Relaxed structures: R-3c AlF3(10-14) on I4/mmm CaO2(001)

2 cells of AlF3(10-14) on 6 of CaO2(001), with [1-210] along [110]; the film is strained by +0.3% and −3.5% in the plane and +1.0% along its normal. The learned potential PET-MAD placed the film on the substrate, for up to three pairs of terminations. DFT then relaxed up to 6 Å on each side of the interface, with the rest of the substrate held and the rest of the film rigid, and the same atoms of each slab alone.

The interface (32 Al, 36 Ca, 96 F and 72 O atoms), relaxed in r2SCAN+rVV10:
236
Lattice="3.2731 3.2731 0 -9.8194 9.8194 0 0 0 53.76" pbc="T T F"
O -0.002 3.264 6.694
O -3.276 6.537 6.694
O -0.002 6.537 6.694
O -6.549 9.81 6.694
O -3.276 9.81 6.694
O -6.549 13.084 6.694
Ca -1.639 4.902 7.517
Ca 1.634 4.902 7.517
Ca -4.912 8.175 7.517
Ca -1.639 8.176 7.517
Ca -8.185 11.449 7.517
Ca -4.912 11.449 7.517
O 0 3.267 8.203
O -3.273 6.54 8.203
O 0 6.54 8.203
O -6.546 9.813 8.203
O -3.273 9.813 8.203
O -6.546 13.086 8.203
O 1.622 1.641 10.056
O -1.651 4.914 10.056
O 1.622 4.914 10.056
O -4.924 8.188 10.056
O -1.651 8.188 10.056
O -4.924 11.461 10.056
Ca -0.01 3.274 10.818
Ca 3.264 3.274 10.818
Ca -3.283 6.547 10.818
Ca -0.01 6.547 10.818
Ca -6.556 9.82 10.818
Ca -3.283 9.82 10.818
O -1.637 1.637 11.554
O 1.637 1.637 11.554
O -4.91 4.91 11.554
O -1.637 4.91 11.554
O -8.183 8.183 11.554
O -4.91 8.183 11.554
O 0 0 13.367
O -3.273 3.273 13.367
O 0 3.273 13.367
O -6.546 6.546 13.367
O -3.273 6.546 13.367
O -6.546 9.819 13.367
Ca -1.637 1.637 14.119
Ca 1.637 1.637 14.119
Ca -4.91 4.91 14.119
Ca -1.637 4.91 14.119
Ca -8.183 8.183 14.119
Ca -4.91 8.183 14.119
O 0 0 14.871
O -3.273 3.273 14.871
O 0 3.273 14.871
O -6.546 6.546 14.871
O -3.273 6.546 14.871
O -6.546 9.819 14.871
O -1.637 1.637 16.684
O 1.637 1.637 16.684
O -4.91 4.91 16.684
O -1.637 4.91 16.684
O -8.183 8.183 16.684
O -4.91 8.183 16.684
Ca 0 0 17.436
Ca -3.273 3.273 17.436
Ca 0 3.273 17.436
Ca -6.546 6.546 17.436
Ca -3.273 6.546 17.436
Ca -6.546 9.819 17.436
O -1.637 1.637 18.188
O 1.637 1.637 18.188
O -4.91 4.91 18.188
O -1.637 4.91 18.188
O -8.183 8.183 18.188
O -4.91 8.183 18.188
O 0 0 20.001
O -3.273 3.273 20.001
O 0 3.273 20.001
O -6.546 6.546 20.001
O -3.273 6.546 20.001
O -6.546 9.819 20.001
Ca -4.887 11.42 20.531
Ca -1.639 4.888 20.77
Ca 1.616 4.908 20.77
Ca -4.936 8.19 20.78
Ca -1.664 8.183 20.773
Ca -8.182 11.419 20.803
O -0.026 3.266 21.487
O -3.332 6.556 21.488
O -0.057 6.56 21.498
O -6.537 9.768 21.506
O -3.332 9.848 21.5
O -6.445 12.924 21.473
O 1.361 1.831 23.117
O 1.562 4.976 23.291
O -1.945 8.422 23.26
O -1.71 4.949 23.356
O -5.115 8.313 23.747
Ca 3.175 3.246 23.77
Ca -3.341 6.538 23.852
Ca -0.026 3.256 24.203
Ca 0.009 6.484 24.156
O -8.12 11.195 24.484
Ca -3.26 9.718 24.602
O -1.599 8.054 24.67
O 1.734 4.789 24.769
O -5.134 11.339 24.771
O -1.663 4.859 24.854
Ca -6.634 9.58 25.03
O -4.793 8 25.192
O -8.022 8.023 26.218
F 0.823 3.008 26.452
F -0.117 6.532 26.497
F -6.014 6.268 26.894
F -7.234 10.511 26.973
F -2.204 7.287 27.674
Al -5.838 11.124 27.73
F -6.739 12.805 27.766
Al 1.395 3.525 27.927
F -5.074 9.372 27.902
F -0.152 4.55 28.016
Al -0.86 6.166 27.952
Al -3.514 8.56 28.004
F -7.843 8.476 28.835
F -2.922 3.676 28.926
F -4.26 7.205 28.872
F 0.819 2.274 28.958
F 1.894 4.553 29.332
F -6.695 10.653 29.413
F -1.765 5.732 29.47
F -3.019 9.288 29.529
Al -0.069 1.886 30.439
F -5.834 8.405 30.428
Al -7.406 9.324 30.367
F -9.041 10.123 30.434
F -0.917 3.502 30.451
Al -2.481 4.414 30.472
F -4.087 5.253 30.451
Al -4.993 6.827 30.464
F 1.241 2.596 31.439
F 0.073 6.339 31.422
F -3.653 7.519 31.426
F -4.817 11.265 31.419
F -0.916 1.488 31.948
F -6.973 10.136 31.935
F -2.083 5.221 31.992
F -5.784 6.417 32.007
Al 1.697 3.443 32.961
F 0.104 4.304 32.965
Al -0.757 5.9 32.959
F -1.616 7.497 32.959
Al -3.213 8.353 32.961
F -4.806 9.213 32.965
Al -5.667 10.809 32.959
F -6.526 12.407 32.959
F 1.011 2.12 33.95
F -3.899 7.029 33.95
F -2.714 3.315 33.953
F -7.624 8.225 33.953
F 2.12 4.289 34.487
F -1.606 5.479 34.485
F -2.79 9.199 34.487
F -6.516 10.389 34.485
Al 0.162 1.707 35.479
F -0.697 3.305 35.479
Al -2.293 4.16 35.48
F -3.886 5.021 35.484
Al -4.747 6.617 35.479
F -5.607 8.214 35.479
Al -7.203 9.07 35.48
F -8.796 9.93 35.484
F 1.478 2.395 36.473
F 0.294 6.11 36.469
F -3.431 7.305 36.473
F -4.616 11.02 36.469
F -0.687 1.287 37.004
F -1.87 5.006 37.007
F -5.597 6.196 37.004
F -6.78 9.916 37.007
Al 1.899 3.241 38
F 0.306 4.101 38.004
Al -0.555 5.697 37.998
F -1.414 7.295 37.999
Al -3.01 8.151 38
F -4.604 9.011 38.004
Al -5.465 10.607 37.998
F -6.324 12.204 37.999
F 1.213 1.917 38.989
F -2.512 3.113 38.993
F -3.697 6.827 38.989
F -7.421 8.022 38.993
F 2.322 4.087 39.526
F -1.404 5.277 39.524
F -2.588 8.996 39.526
F -6.314 10.187 39.524
Al 0.364 1.505 40.518
F -0.495 3.102 40.518
Al -2.091 3.958 40.52
F -3.684 4.818 40.524
Al -4.545 6.415 40.518
F -5.404 8.012 40.518
Al -7.001 8.868 40.52
F -8.594 9.728 40.524
F 1.71 2.202 41.49
F 0.475 5.878 41.471
F -3.2 7.111 41.49
F -4.435 10.787 41.471
F -0.444 1.103 42.075
F -1.686 4.767 42.075
F -5.354 6.012 42.075
F -6.596 9.677 42.075
Al 2.152 3.033 43.038
F 0.538 3.861 43.019
Al -0.344 5.448 43.03
F -1.167 7.064 43.008
Al -2.758 7.943 43.038
F -4.372 8.771 43.019
Al -5.253 10.358 43.03
F -6.077 11.974 43.008
F -2.257 2.849 43.948
F -7.166 7.758 43.948
F 1.495 1.677 43.978
F -3.414 6.587 43.978
F 2.565 3.807 44.642
F -1.123 5.021 44.623
F -2.345 8.716 44.642
F -6.032 9.931 44.623
F -0.237 2.85 45.443
F -3.409 4.582 45.44
F -5.146 7.76 45.443
F -8.318 9.492 45.44
Al 0.681 1.289 45.499
Al -1.871 3.633 45.485
Al -4.229 6.199 45.499
Al -6.781 8.543 45.485
F -2.315 2.789 46.84
F -7.225 7.698 46.84
F 1.45 1.685 46.911
F -3.46 6.594 46.911

The strained slab of R-3c AlF3(10-14) alone (32 Al and 96 F atoms), relaxed in r2SCAN+rVV10:
128
Lattice="3.2731 3.2731 0 -9.8194 9.8194 0 0 0 33.6" pbc="T T F"
F 1.685 4.59 6.719
F -2.22 5.608 6.734
F -3.222 9.506 6.725
F -7.136 10.513 6.741
Al 1.232 3.731 8.049
F 2.777 2.789 8.074
F -0.396 4.527 8.076
Al -1.344 6.069 8.052
F -2.133 7.701 8.076
Al -3.678 8.642 8.051
F -5.306 9.437 8.073
Al -6.254 10.978 8.053
F 0.476 2.34 8.903
F -3.226 3.553 8.908
F -4.436 7.252 8.906
F -8.133 8.462 8.906
F 1.612 4.519 9.578
F -2.127 5.689 9.584
F -3.299 9.428 9.581
F -7.036 10.598 9.585
Al -0.303 1.915 10.5
F -1.186 3.498 10.51
Al -2.798 4.33 10.503
F -4.382 5.213 10.509
Al -5.214 6.824 10.502
F -6.096 8.409 10.509
Al -7.708 9.239 10.503
F -9.293 10.122 10.51
F 1.031 2.595 11.462
F -0.204 6.267 11.462
F -3.879 7.505 11.462
F -5.114 11.177 11.463
F -1.123 1.473 12.051
F -2.356 5.15 12.056
F -6.036 6.386 12.054
F -7.266 10.06 12.055
Al 1.442 3.402 13.017
F -0.151 4.263 13.021
Al -1.012 5.859 13.016
F -1.871 7.456 13.016
Al -3.467 8.312 13.017
F -5.061 9.172 13.021
Al -5.922 10.768 13.016
F -6.781 12.366 13.016
F 0.756 2.079 14.006
F -2.969 3.274 14.01
F -4.154 6.988 14.006
F -7.878 8.184 14.01
F 1.865 4.248 14.544
F -1.861 5.438 14.541
F -3.045 9.158 14.544
F -6.771 10.348 14.541
Al -0.092 1.666 15.535
F -0.952 3.264 15.536
Al -2.548 4.12 15.537
F -4.141 4.98 15.541
Al -5.002 6.576 15.535
F -5.861 8.173 15.536
Al -7.458 9.029 15.537
F -9.051 9.889 15.541
F 1.224 2.354 16.53
F 0.039 6.069 16.526
F -3.686 7.264 16.53
F -4.871 10.979 16.526
F -0.942 1.246 17.061
F -2.125 4.965 17.063
F -5.851 6.155 17.061
F -7.035 9.875 17.063
Al 1.645 3.2 18.056
F 0.052 4.06 18.061
Al -0.81 5.656 18.055
F -1.669 7.254 18.055
Al -3.265 8.11 18.056
F -4.858 8.97 18.061
Al -5.719 10.566 18.055
F -6.578 12.163 18.055
F 0.958 1.876 19.046
F -2.767 3.072 19.049
F -3.951 6.786 19.046
F -7.676 7.981 19.049
F 2.067 4.046 19.583
F -1.659 5.236 19.581
F -2.842 8.955 19.583
F -6.569 10.146 19.581
Al 0.11 1.464 20.575
F -0.749 3.061 20.575
Al -2.346 3.917 20.576
F -3.939 4.777 20.58
Al -4.8 6.374 20.575
F -5.659 7.971 20.575
Al -7.255 8.827 20.576
F -8.848 9.687 20.58
F 1.455 2.161 21.547
F 0.22 5.837 21.528
F -3.454 7.07 21.547
F -4.69 10.746 21.528
F -0.699 1.062 22.132
F -1.941 4.726 22.132
F -5.609 5.971 22.132
F -6.851 9.636 22.132
Al 1.897 2.992 23.095
F 0.283 3.82 23.076
Al -0.598 5.407 23.087
F -1.422 7.023 23.065
Al -3.013 7.902 23.095
F -4.627 8.73 23.076
Al -5.508 10.317 23.087
F -6.331 11.933 23.065
F 1.241 1.636 24.035
F -2.511 2.808 24.004
F -3.669 6.546 24.035
F -7.421 7.717 24.004
F 2.31 3.766 24.699
F -1.377 4.98 24.68
F -2.599 8.675 24.699
F -6.287 9.89 24.68
F -0.491 2.809 25.5
Al -2.126 3.592 25.542
F -3.663 4.541 25.496
F -5.401 7.719 25.5
Al -7.035 8.502 25.542
F -8.573 9.451 25.496
Al 0.426 1.248 25.556
Al -4.484 6.158 25.556
F -2.57 2.748 26.897
F -7.479 7.657 26.897
F 1.195 1.644 26.968
F -3.715 6.553 26.968

The interface (32 Al, 36 Ca, 96 F and 72 O atoms), relaxed in r2SCAN+rVV10:
236
Lattice="3.2731 3.2731 0 -9.8194 9.8194 0 0 0 53.76" pbc="T T F"
O -0.002 3.264 6.55
O -3.276 6.537 6.55
O -0.002 6.537 6.55
O -6.549 9.81 6.55
O -3.276 9.81 6.55
O -6.549 13.084 6.55
Ca -1.639 4.902 7.372
Ca 1.634 4.902 7.372
Ca -4.912 8.175 7.372
Ca -1.639 8.176 7.372
Ca -8.185 11.449 7.372
Ca -4.912 11.449 7.372
O 0 3.267 8.059
O -3.273 6.54 8.059
O 0 6.54 8.059
O -6.546 9.813 8.059
O -3.273 9.813 8.059
O -6.546 13.086 8.059
O 1.622 1.641 9.912
O -1.651 4.914 9.912
O 1.622 4.914 9.912
O -4.924 8.188 9.912
O -1.651 8.188 9.912
O -4.924 11.461 9.912
Ca -0.01 3.274 10.674
Ca 3.264 3.274 10.674
Ca -3.283 6.547 10.674
Ca -0.01 6.547 10.674
Ca -6.556 9.82 10.674
Ca -3.283 9.82 10.674
O -1.637 1.637 11.409
O 1.637 1.637 11.409
O -4.91 4.91 11.409
O -1.637 4.91 11.409
O -8.183 8.183 11.409
O -4.91 8.183 11.409
O 0 0 13.223
O -3.273 3.273 13.223
O 0 3.273 13.223
O -6.546 6.546 13.223
O -3.273 6.546 13.223
O -6.546 9.819 13.223
Ca -1.637 1.637 13.975
Ca 1.637 1.637 13.975
Ca -4.91 4.91 13.975
Ca -1.637 4.91 13.975
Ca -8.183 8.183 13.975
Ca -4.91 8.183 13.975
O 0 0 14.726
O -3.273 3.273 14.726
O 0 3.273 14.726
O -6.546 6.546 14.726
O -3.273 6.546 14.726
O -6.546 9.819 14.726
O -1.637 1.637 16.54
O 1.637 1.637 16.54
O -4.91 4.91 16.54
O -1.637 4.91 16.54
O -8.183 8.183 16.54
O -4.91 8.183 16.54
Ca 0 0 17.291
Ca -3.273 3.273 17.291
Ca 0 3.273 17.291
Ca -6.546 6.546 17.291
Ca -3.273 6.546 17.291
Ca -6.546 9.819 17.291
O -1.637 1.637 18.043
O 1.637 1.637 18.043
O -4.91 4.91 18.043
O -1.637 4.91 18.043
O -8.183 8.183 18.043
O -4.91 8.183 18.043
O 0 0 19.857
O -3.273 3.273 19.857
O 0 3.273 19.857
O -6.546 6.546 19.857
O -3.273 6.546 19.857
O -6.546 9.819 19.857
Ca -4.883 11.415 20.381
Ca -1.657 4.887 20.607
Ca 1.624 4.88 20.559
Ca -1.677 8.193 20.592
Ca -8.142 11.383 20.684
Ca -4.948 8.199 20.807
O 0.023 3.134 21.344
O -3.319 6.524 21.339
O -0.051 6.504 21.346
O -6.461 12.954 21.342
O -6.557 9.782 21.356
O -3.337 9.851 21.355
O 1.63 4.778 23.033
O -1.713 4.914 23.095
O -1.947 8.464 23.079
O -7.812 11.068 23.205
O -5.184 8.446 23.432
Ca 3.242 3.255 23.743
Ca -3.307 6.568 23.675
Ca -0.083 3.261 23.787
Ca 0.018 6.464 23.915
O 1.488 1.703 24.549
O 1.634 4.83 24.53
Ca -6.452 6.567 24.45
O -1.537 8.05 24.46
O -1.624 4.828 24.589
O -4.704 8.119 24.831
Ca -6.617 9.79 24.782
O -5.055 11.486 24.765
O -7.567 8.07 26.042
F 0 6.405 26.244
F -5.471 6.291 26.65
F -0.498 1.789 26.844
F -6.612 10.474 26.928
F -9.351 9.484 27.733
Al -5.198 11.125 27.654
Al 2.273 3.908 27.939
F 0.567 4.601 27.905
Al -0.137 6.258 27.886
F -1.232 7.701 27.89
F -4.353 9.443 27.859
Al -2.744 8.716 27.973
F -3.472 7.288 28.74
F -7.108 8.522 28.721
F 1.526 2.504 28.775
F -2.087 3.706 28.759
F -5.95 10.723 29.327
F -1.023 5.804 29.36
F -0.637 1.386 29.482
F -5.573 6.209 29.477
Al -6.641 9.383 30.249
F -3.307 5.329 30.337
F -5.032 8.502 30.31
F -8.237 10.264 30.299
Al 0.768 2.044 30.354
F -0.103 3.65 30.384
Al -1.699 4.482 30.358
Al -4.189 6.928 30.361
F 2.101 2.73 31.302
F -2.413 3.143 31.294
F -2.83 7.623 31.293
F -7.297 8.07 31.307
F -6.177 10.2 31.837
F -0.063 1.625 31.905
F -1.303 5.316 31.884
F -4.971 6.514 31.905
Al 2.505 3.538 32.847
F -4.082 4.318 32.846
Al 0.05 5.994 32.845
Al -2.405 8.447 32.847
F -8.992 9.228 32.846
Al -4.859 10.904 32.845
F 0.911 4.398 32.851
F -3.998 9.308 32.851
F 1.818 2.214 33.836
F -1.907 3.409 33.84
F -3.091 7.124 33.836
F -6.816 8.319 33.84
F -0.346 1.11 34.373
F -0.799 5.573 34.371
F -5.256 6.02 34.373
F -5.709 10.483 34.371
Al 0.97 1.802 35.365
F 0.111 3.399 35.365
Al -1.486 4.255 35.367
F -3.079 5.115 35.371
Al -3.94 6.711 35.365
F -4.799 8.309 35.365
Al -6.395 9.165 35.367
F -7.988 10.025 35.371
F 2.286 2.49 36.359
F -2.172 2.931 36.356
F -2.624 7.4 36.359
F -7.082 7.841 36.356
F 0.12 1.381 36.891
F -1.063 5.1 36.893
F -4.789 6.291 36.891
F -5.973 10.01 36.893
Al 2.707 3.336 37.886
F -3.88 4.116 37.885
F 1.114 4.196 37.89
Al 0.253 5.792 37.885
Al -2.203 8.245 37.886
F -8.789 9.026 37.885
F -3.796 9.105 37.89
Al -4.657 10.702 37.885
F -1.704 3.207 38.879
F -2.889 6.922 38.875
F -6.614 8.117 38.879
F -7.799 11.831 38.875
F -0.144 0.908 39.413
F -0.597 5.371 39.41
F -5.053 5.818 39.413
F -5.506 10.281 39.41
Al 1.172 1.599 40.404
F 0.313 3.197 40.405
Al -1.283 4.053 40.406
F -2.877 4.913 40.41
Al -3.738 6.509 40.404
F -4.597 8.106 40.405
Al -6.193 8.962 40.406
F -7.786 9.822 40.41
F -1.961 2.71 41.396
F -2.395 7.216 41.358
F -6.871 7.62 41.396
F -7.304 12.125 41.358
F 0.351 1.183 41.953
F -0.855 4.864 41.962
F -4.559 6.093 41.953
F -5.765 9.774 41.962
Al 2.944 3.108 42.91
F -3.645 3.88 42.894
F 1.341 3.961 42.935
Al 0.478 5.559 42.936
Al -1.966 8.018 42.91
F -8.555 8.79 42.894
F -3.569 8.871 42.935
Al -4.431 10.468 42.936
F -2.659 6.64 43.806
F -7.569 11.55 43.806
F -1.491 2.952 43.961
F -6.401 7.862 43.961
F 0.081 0.579 44.498
F -0.324 5.143 44.511
F -4.829 5.488 44.498
F -5.234 10.053 44.511
Al -3.43 6.24 45.347
Al -8.34 11.149 45.347
F 0.419 2.784 45.407
F -2.707 4.582 45.357
F -4.491 7.693 45.407
F -7.616 9.492 45.357
Al -1.053 3.849 45.469
Al -5.963 8.759 45.469
F -2.475 6.779 46.584
F -7.385 11.689 46.584
F -0.977 3.945 47.107
F -5.886 8.855 47.107

The strained slab of R-3c AlF3(10-14) alone (32 Al and 96 F atoms), relaxed in r2SCAN+rVV10:
128
Lattice="3.2731 3.2731 0 -9.8194 9.8194 0 0 0 34.56" pbc="T T F"
F -1.558 5.353 7.07
F -1.039 1.059 7.191
F -5.931 5.956 7.185
F -6.596 10.21 7.16
Al 1.771 3.428 8.491
F 0.136 4.203 8.521
Al -0.784 5.764 8.463
F -1.604 7.385 8.511
Al -3.137 8.342 8.489
F -4.768 9.129 8.5
Al -5.717 10.67 8.479
F -6.506 12.302 8.498
F 1.018 2.032 9.344
F -2.674 3.243 9.322
F -3.9 6.947 9.336
F -7.6 8.155 9.336
F 2.154 4.204 10.026
F -1.592 5.375 9.983
F -2.762 9.121 10.024
F -6.5 10.293 10.012
Al 0.24 1.607 10.937
F -0.642 3.193 10.941
Al -2.252 4.024 10.925
F -3.834 4.912 10.931
Al -4.672 6.52 10.933
F -5.552 8.105 10.938
Al -7.166 8.931 10.931
F -8.75 9.814 10.945
F 1.575 2.288 11.895
F 0.339 5.963 11.889
F -3.338 7.2 11.893
F -4.572 10.866 11.891
F -0.579 1.168 12.489
F -1.81 4.848 12.475
F -5.485 6.075 12.486
F -6.723 9.755 12.482
Al 1.987 3.094 13.447
Al -0.468 5.55 13.446
F -1.327 7.147 13.446
Al -2.923 8.003 13.447
Al -5.377 10.46 13.446
F -6.236 12.057 13.446
F 0.394 3.954 13.451
F -4.516 8.864 13.451
F 1.3 1.77 14.437
F -2.425 2.965 14.44
F -3.609 6.68 14.437
F -7.334 7.875 14.44
F 2.409 3.939 14.974
F -1.317 5.129 14.972
F -2.5 8.849 14.974
F -6.227 10.039 14.972
Al 0.452 1.358 15.966
F -0.407 2.955 15.966
Al -2.003 3.811 15.967
F -3.597 4.671 15.971
Al -4.458 6.267 15.966
F -5.317 7.864 15.966
Al -6.913 8.72 15.967
F -8.506 9.581 15.971
F 1.768 2.046 16.96
F 0.583 5.76 16.956
F -3.142 6.955 16.96
F -4.326 10.67 16.956
F -0.397 0.937 17.491
F -1.581 4.656 17.494
F -5.307 5.846 17.491
F -6.491 9.566 17.494
Al 2.189 2.891 18.487
F 0.596 3.752 18.491
Al -0.265 5.348 18.485
F -1.124 6.945 18.485
Al -2.721 7.801 18.487
F -4.314 8.661 18.491
Al -5.175 10.257 18.485
F -6.034 11.855 18.485
F 1.503 1.568 19.476
F -2.222 2.763 19.48
F -3.407 6.477 19.476
F -7.132 7.673 19.48
F 2.612 3.737 20.013
F -1.115 4.927 20.011
F -2.298 8.647 20.013
F -6.024 9.837 20.011
Al 0.654 1.155 21.005
F -0.205 2.753 21.005
Al -1.801 3.609 21.006
F -3.395 4.469 21.011
Al -4.256 6.065 21.005
F -5.115 7.662 21.005
Al -6.711 8.518 21.006
F -8.304 9.378 21.011
F 0.794 5.539 21.996
F -2.913 6.772 21.958
F -4.116 10.449 21.996
F -7.822 11.681 21.958
F -0.167 0.739 22.554
F -1.373 4.42 22.562
F -5.077 5.649 22.554
F -6.283 9.329 22.562
Al 2.426 2.664 23.511
F 0.823 3.517 23.536
Al -0.04 5.115 23.537
F -0.89 6.709 23.494
Al -2.484 7.573 23.511
F -4.087 8.427 23.536
Al -4.949 10.024 23.537
F -5.799 11.619 23.494
F -3.177 6.196 24.406
F -8.087 11.105 24.406
F -2.009 2.508 24.561
F -6.919 7.417 24.561
F 2.836 3.408 25.098
F -0.842 4.699 25.111
F -2.074 8.317 25.098
F -5.752 9.609 25.111
Al -3.948 5.796 25.947
Al -8.858 10.705 25.947
F -0.099 2.34 26.007
F -3.225 4.138 25.957
F -5.008 7.249 26.007
F -8.134 9.048 25.957
Al -1.571 3.405 26.069
Al -6.481 8.315 26.069
F -2.993 6.335 27.184
F -7.903 11.245 27.184
F -1.495 3.501 27.708
F -6.404 8.411 27.708

The interface (32 Al, 36 Ca, 96 F and 72 O atoms), relaxed in r2SCAN+rVV10:
236
Lattice="3.2731 3.2731 0 -9.8194 9.8194 0 0 0 53.76" pbc="T T F"
O -0.002 3.264 6.505
O -3.276 6.537 6.505
O -0.002 6.537 6.505
O -6.549 9.81 6.505
O -3.276 9.81 6.505
O -6.549 13.084 6.505
Ca -1.639 4.902 7.327
Ca 1.634 4.902 7.327
Ca -4.912 8.175 7.327
Ca -1.639 8.176 7.327
Ca -8.185 11.449 7.327
Ca -4.912 11.449 7.327
O 0 3.267 8.013
O -3.273 6.54 8.013
O 0 6.54 8.013
O -6.546 9.813 8.013
O -3.273 9.813 8.013
O -6.546 13.086 8.013
O 1.622 1.641 9.866
O -1.651 4.914 9.866
O 1.622 4.914 9.866
O -4.924 8.188 9.866
O -1.651 8.188 9.866
O -4.924 11.461 9.866
Ca -0.01 3.274 10.628
Ca 3.264 3.274 10.628
Ca -3.283 6.547 10.628
Ca -0.01 6.547 10.628
Ca -6.556 9.82 10.628
Ca -3.283 9.82 10.628
O -1.637 1.637 11.364
O 1.637 1.637 11.364
O -4.91 4.91 11.364
O -1.637 4.91 11.364
O -8.183 8.183 11.364
O -4.91 8.183 11.364
O 0 0 13.177
O -3.273 3.273 13.177
O 0 3.273 13.177
O -6.546 6.546 13.177
O -3.273 6.546 13.177
O -6.546 9.819 13.177
Ca -1.637 1.637 13.929
Ca 1.637 1.637 13.929
Ca -4.91 4.91 13.929
Ca -1.637 4.91 13.929
Ca -8.183 8.183 13.929
Ca -4.91 8.183 13.929
O 0 0 14.681
O -3.273 3.273 14.681
O 0 3.273 14.681
O -6.546 6.546 14.681
O -3.273 6.546 14.681
O -6.546 9.819 14.681
O -1.637 1.637 16.494
O 1.637 1.637 16.494
O -4.91 4.91 16.494
O -1.637 4.91 16.494
O -8.183 8.183 16.494
O -4.91 8.183 16.494
Ca 0 0 17.246
Ca -3.273 3.273 17.246
Ca 0 3.273 17.246
Ca -6.546 6.546 17.246
Ca -3.273 6.546 17.246
Ca -6.546 9.819 17.246
O -1.637 1.637 17.997
O 1.637 1.637 17.997
O -4.91 4.91 17.997
O -1.637 4.91 17.997
O -8.183 8.183 17.997
O -4.91 8.183 17.997
O 0 0 19.811
O -3.273 3.273 19.811
O 0 3.273 19.811
O -6.546 6.546 19.811
O -3.273 6.546 19.811
O -6.546 9.819 19.811
Ca -4.894 4.898 20.336
Ca -1.679 1.687 20.545
Ca -4.925 11.461 20.514
Ca 1.616 1.654 20.567
Ca -4.882 8.153 20.638
Ca -1.682 4.975 20.757
O -0.045 3.334 21.293
O 3.221 3.317 21.301
O -3.351 3.374 21.307
O -3.29 6.574 21.308
O -6.53 9.764 21.304
O -3.214 9.76 21.302
O -1.992 2.01 23.025
O -4.984 11.405 23.014
O 1.513 1.717 23.06
O -4.582 7.863 23.135
O -1.953 5.281 23.369
Ca -0.075 3.377 23.636
Ca -3.356 9.877 23.673
Ca -6.686 9.886 23.775
Ca 3.243 3.274 23.874
O -1.583 1.598 24.407
Ca -3.246 3.398 24.357
O -5.107 8.325 24.466
O -4.957 11.452 24.51
O 1.607 1.644 24.553
Ca -3.394 6.618 24.723
O -1.834 8.314 24.679
O -1.488 4.941 24.762
O -4.397 4.954 25.989
F 3.133 3.325 26.192
F -2.345 3.185 26.56
F -3.451 7.393 26.842
F -7.162 8.61 26.819
F -6.219 6.431 27.625
Al -2.059 8.062 27.588
Al 3.003 3.197 27.836
F -1.218 6.382 27.816
F -6.107 11.363 27.835
F 1.9 4.626 27.858
Al 0.388 5.652 27.91
Al -4.396 10.693 27.877
F -0.337 4.225 28.677
F -3.993 5.481 28.667
F -5.145 9.291 28.723
F -8.783 10.481 28.714
F 2.11 2.752 29.307
F -2.825 7.681 29.263
F -2.438 3.163 29.4
F -7.317 8.159 29.428
Al -3.518 6.347 30.189
Al 1.428 1.44 30.308
F -0.177 2.295 30.284
Al -1.068 3.891 30.3
F -1.909 5.47 30.252
F -5.112 7.221 30.254
Al -5.916 8.826 30.295
F -6.797 10.426 30.332
F 0.29 4.591 31.234
F -4.178 5.036 31.245
F -9.098 9.918 31.241
F -4.591 9.508 31.251
F 1.823 2.274 31.832
F -1.855 3.473 31.842
F -3.049 7.169 31.773
F -6.753 8.399 31.841
F -0.954 1.278 32.789
Al 0.723 5.407 32.79
F -5.863 6.188 32.789
F -0.87 6.268 32.794
Al -1.731 7.864 32.789
Al -4.187 10.317 32.79
F -5.78 11.177 32.794
Al -6.641 12.773 32.789
F 0.037 4.084 33.779
F -3.688 5.279 33.783
F -4.873 8.993 33.779
F -8.598 10.188 33.783
F 2.329 2.533 34.314
F -2.127 2.98 34.317
F -2.58 7.443 34.314
F -7.037 7.889 34.317
F 0.049 2.075 35.314
Al -0.812 3.671 35.308
F -1.671 5.268 35.309
Al -3.267 6.125 35.31
F -4.86 6.985 35.314
Al -5.721 8.581 35.308
F -6.58 10.178 35.309
Al -8.177 11.034 35.31
F 0.505 4.359 36.303
F -3.954 4.801 36.299
F -4.405 9.269 36.303
F -8.863 9.71 36.299
F -1.661 3.251 36.834
F -2.844 6.97 36.836
F -6.571 8.16 36.834
F -7.754 11.88 36.836
F -0.751 1.076 37.828
Al 0.925 5.205 37.829
F -5.661 5.986 37.828
F -0.668 6.065 37.834
Al -1.529 7.661 37.828
Al -3.984 10.115 37.829
F -5.577 10.975 37.834
Al -6.439 12.571 37.828
F 0.239 3.881 38.819
F -3.486 5.077 38.822
F -4.671 8.791 38.819
F -8.396 9.986 38.822
F -1.925 2.777 39.356
F -2.378 7.241 39.354
F -6.835 7.687 39.356
F -7.288 12.15 39.354
Al -0.609 3.469 40.348
F -1.469 5.066 40.348
Al -3.065 5.922 40.349
Al -5.519 8.379 40.348
F -6.378 9.976 40.348
Al -7.974 10.832 40.349
F 0.252 1.873 40.353
F -4.658 6.782 40.353
F 0.742 4.172 41.306
F -3.761 4.574 41.322
F -4.168 9.082 41.306
F -8.671 9.483 41.322
F -1.418 3.059 41.903
F -2.651 6.726 41.909
F -6.328 7.968 41.903
F -7.56 11.636 41.909
F -0.505 0.837 42.848
F -5.415 5.747 42.848
Al 1.177 4.988 42.86
F -0.436 5.82 42.852
Al -1.313 7.409 42.872
Al -3.733 9.898 42.86
F -5.345 10.729 42.852
Al -6.223 12.319 42.872
F 0.514 3.622 43.774
F -3.239 4.786 43.828
F -4.396 8.531 43.774
F -8.149 9.695 43.828
F -1.677 2.489 44.451
F -2.095 6.989 44.47
F -6.587 7.399 44.451
F -7.004 11.899 44.47
F 0.493 1.601 45.258
Al -0.281 3.237 45.307
F -1.231 4.774 45.272
Al -2.842 5.618 45.346
F -4.417 6.51 45.258
Al -5.191 8.146 45.307
F -6.141 9.684 45.272
Al -7.752 10.527 45.346
F 0.56 3.675 46.657
F -4.35 8.585 46.657
F -3.177 4.985 46.825
F -8.087 9.895 46.825
